Relaxed structures from a DFT study of these cases:
- a (110) superlattice of rock-salt SrO and BaO; 2 and 1 cation planes in turn, stress-free
- rock-salt BaO; stress-free

They can include metastable forms, forms that only their symmetry keeps from distorting, and reference structures, such as a clean host or a free molecule. Many lattices were held, and may come from another functional. Learned potentials proposed many of the starting structures, and made any amorphous part.

A crystal, started in the rock salt structure (BaSr2O3), relaxed in PBEsol with the lattice free:
{"group": "Immm", "cell": {"a": 3.698, "b": 5.261, "c": 11.178}, "sites": [["Ba", "2d", 0, 0.5, 0], ["O", "2a", 0, 0, 0], ["O", "4i", 0, 0, 0.3222], ["Sr", "4j", 0, 0.5, 0.3317]]}

A crystal, started in the rock salt structure (BaSr2O3), relaxed in r2SCAN+rVV10 with the lattice free:
{"group": "Immm", "cell": {"a": 3.711, "b": 5.282, "c": 11.227}, "sites": [["Ba", "2d", 0, 0.5, 0], ["O", "2a", 0, 0, 0], ["O", "4i", 0, 0, 0.3216], ["Sr", "4j", 0, 0.5, 0.3318]]}

A crystal, started in the rock salt structure (BaSr2O3), relaxed in LDA with the lattice free:
{"group": "Immm", "cell": {"a": 3.657, "b": 5.206, "c": 11.066}, "sites": [["Ba", "2d", 0, 0.5, 0], ["O", "2a", 0, 0, 0], ["O", "4i", 0, 0, 0.3217], ["Sr", "4j", 0, 0.5, 0.3319]]}
